Relaxed structures: Cd0.0625Zn0.9375O/Mg0.125Zn0.875O on Mg0.25Zn0.75O(0001)

Each layer is strained to the substrate's lattice, and an alloy is one quasirandom cell.

Bulk Cd0.0625Zn0.9375O, strained in its (0001) plane (Cd0.0625Zn0.9375O), relaxed in r2SCAN+rVV10:
{"group": "P3m1", "cell": {"a": 6.46, "c": 10.568}, "sites": [["Cd", "1a", 0, 0, 0.1313], ["O", "1a", 0, 0, 0.3364], ["O", "1a", 0, 0, 0.8114], ["O", "1c", "2/3", "1/3", 0.0648], ["O", "1c", "2/3", "1/3", 0.5591], ["O", "3d", 0.0014, 0.5007, 0.3117], ["O", "3d", 0.168, 0.3361, 0.5663], ["O", "3d", 0.1776, 0.3552, 0.0543], ["O", "3d", 0.5021, 0.0042, 0.811], ["Zn", "1a", 0, 0, 0.6232], ["Zn", "1c", "2/3", "1/3", 0.3722], ["Zn", "1c", "2/3", "1/3", 0.8772], ["Zn", "3d", 0.0015, 0.5007, 0.1235], ["Zn", "3d", 0.1678, 0.3357, 0.8692], ["Zn", "3d", 0.1702, 0.3404, 0.3801], ["Zn", "3d", 0.5019, 0.0038, 0.6253]]}

A superlattice of the two layers (2 Cd, 4 Mg, 48 O and 42 Zn atoms), relaxed in r2SCAN:
96
Lattice="6.46 0 0 -3.23 5.5945 0 0 0 31.4541" pbc="T T T"
O 1.72 0.865 0.598
O 4.739 0.864 0.598
O 0 3.843 0.584
O 3.23 3.729 0.688
Zn 3.23 1.859 1.31
Zn -1.605 4.656 1.318
Zn 1.604 4.656 1.318
Cd 0 1.861 1.404
O 3.23 1.856 3.305
O -1.607 4.665 3.309
O 1.607 4.665 3.309
O 0 1.864 3.569
Zn 3.23 3.729 3.932
Zn 1.65 0.913 4.024
Zn 4.811 0.913 4.024
Zn 0 3.768 4.027
O 3.23 3.733 5.914
O 1.628 0.929 5.995
O 4.833 0.928 5.995
O 0 3.747 5.997
Zn 0.001 1.868 6.595
Zn 3.231 1.889 6.611
Zn -1.633 4.655 6.61
Zn 1.634 4.655 6.611
O 0 1.871 8.589
O 3.23 1.892 8.578
O -1.633 4.658 8.577
O 1.633 4.658 8.577
Zn 1.627 0.932 9.195
Zn 4.834 0.932 9.195
Zn 0 3.75 9.194
Zn 3.23 3.736 9.262
O 1.719 0.88 11.155
O 4.741 0.88 11.155
O 0 3.859 11.154
O 3.23 3.738 11.251
Zn 3.23 1.869 11.875
Zn -1.61 4.672 11.877
Zn 1.611 4.673 11.877
Cd 0 1.874 11.97
O 3.23 1.872 13.866
O -1.611 4.674 13.867
O 1.611 4.674 13.867
O 0 1.877 14.146
Zn 3.23 3.74 14.51
Zn 1.658 0.918 14.579
Zn 4.802 0.918 14.579
Zn 0 3.791 14.588
O 1.626 0.938 16.545
O 4.835 0.938 16.545
O 3.231 3.74 16.488
O 0.001 3.749 16.556
Mg 0 1.869 17.098
Zn 3.231 1.881 17.169
Zn -1.624 4.673 17.169
Zn 1.626 4.672 17.169
O 0.001 1.895 19.065
O 3.231 1.881 19.135
O -1.609 4.666 19.135
O 1.611 4.666 19.135
Zn 1.591 0.949 19.73
Zn 4.87 0.949 19.73
Mg 0.001 3.733 19.729
Zn 3.231 3.751 19.763
O 1.608 0.932 21.704
O 4.852 0.932 21.704
O 0.001 3.725 21.683
O 3.23 3.729 21.73
Zn 0.001 1.872 22.347
Zn 3.23 1.855 22.328
Zn -1.603 4.66 22.337
Zn 1.605 4.66 22.337
O -0.001 1.85 24.315
O 3.229 1.842 24.299
O -1.611 4.645 24.304
O 1.609 4.644 24.304
Zn 1.619 0.911 24.934
Zn 4.84 0.911 24.934
Zn -0.001 3.716 24.946
Zn 3.229 3.709 24.917
O 1.601 0.922 26.903
O 4.857 0.921 26.903
O -0.002 3.697 26.916
O 3.228 3.709 26.88
Mg -0.001 1.842 27.529
Zn 3.229 1.843 27.513
Zn -1.622 4.647 27.514
Zn 1.618 4.646 27.514
O -0.001 1.878 29.49
O 3.229 1.876 29.481
O -1.618 4.644 29.482
O 1.616 4.644 29.482
Zn 1.614 0.92 30.092
Zn 4.844 0.92 30.092
Mg -0.001 3.742 30.099
Zn 3.229 3.736 30.145

A superlattice of the two layers (1 Cd, 3 Mg, 48 O and 44 Zn atoms), relaxed in r2SCAN:
96
Lattice="6.46 0 0 -3.23 5.5945 0 0 0 31.4541" pbc="T T T"
O 0.001 1.895 0.693
O 3.231 1.891 0.686
O -1.61 4.693 0.689
O 1.612 4.693 0.69
Zn 1.616 0.963 1.33
Zn 4.846 0.963 1.33
Zn 0.001 3.758 1.333
Zn 3.231 3.759 1.31
O 1.613 0.953 3.307
O 4.85 0.953 3.307
O 0.002 3.744 3.309
O 3.232 3.748 3.282
Zn 3.232 1.891 3.929
Zn -1.62 4.677 3.928
Zn 1.624 4.676 3.928
Zn 0.002 1.882 3.96
O 0.001 1.87 5.945
O 3.231 1.888 5.904
O -1.628 4.66 5.902
O 1.632 4.66 5.903
Zn 1.633 0.928 6.537
Zn 4.829 0.928 6.537
Zn 0.002 3.755 6.536
Zn 3.232 3.735 6.589
O 1.725 0.863 8.499
O 4.737 0.863 8.499
O 0.002 3.851 8.498
O 3.232 3.724 8.587
Zn 3.231 1.856 9.226
Zn -1.611 4.656 9.229
Zn 1.614 4.656 9.229
Cd 0.001 1.859 9.299
O 3.23 1.852 11.223
O -1.61 4.655 11.225
O 1.611 4.654 11.225
O 0 1.857 11.473
Zn 1.648 0.905 11.937
Zn 4.812 0.905 11.937
Zn 3.23 3.72 11.871
Zn 0 3.759 11.944
O 1.629 0.914 13.909
O 4.83 0.913 13.909
O -0.001 3.735 13.918
O 3.23 3.718 13.858
Zn -0.001 1.848 14.504
Zn 3.229 1.866 14.544
Zn -1.632 4.648 14.543
Zn 1.631 4.647 14.543
O -0.001 1.864 16.491
O 3.229 1.854 16.516
O -1.611 4.639 16.514
O 1.608 4.639 16.514
Zn 1.6 0.915 17.129
Zn 4.858 0.915 17.129
Mg -0.001 3.712 17.126
Zn 3.229 3.724 17.152
O 1.609 0.908 19.111
O 4.848 0.908 19.111
O -0.001 3.705 19.089
O 3.229 3.708 19.126
Zn 3.229 1.837 19.741
Zn -0.001 1.85 19.756
Zn -1.608 4.636 19.751
Zn 1.605 4.636 19.751
O -0.001 1.842 21.732
O 3.229 1.838 21.718
O -1.614 4.635 21.725
O 1.611 4.635 21.725
Zn 1.619 0.904 22.355
Zn 4.839 0.904 22.355
Zn -0.001 3.709 22.371
Zn 3.229 3.701 22.353
O 1.603 0.929 24.329
O 4.854 0.929 24.329
O -0.002 3.707 24.346
O 3.228 3.72 24.328
Zn 3.229 1.846 24.956
Mg -0.001 1.85 24.952
Zn -1.615 4.661 24.96
Zn 1.611 4.661 24.96
O -0.001 1.899 26.91
O 3.229 1.882 26.933
O -1.604 4.675 26.936
O 1.603 4.675 26.936
Zn 1.6 0.952 27.558
Zn 4.859 0.952 27.558
Mg -0.001 3.745 27.559
Zn 3.229 3.758 27.557
O 1.612 0.964 29.534
O 4.848 0.964 29.534
O 0 3.76 29.516
O 3.23 3.763 29.536
Zn 0 1.903 30.175
Zn 3.23 1.896 30.161
Zn -1.608 4.693 30.167
Zn 1.609 4.693 30.168
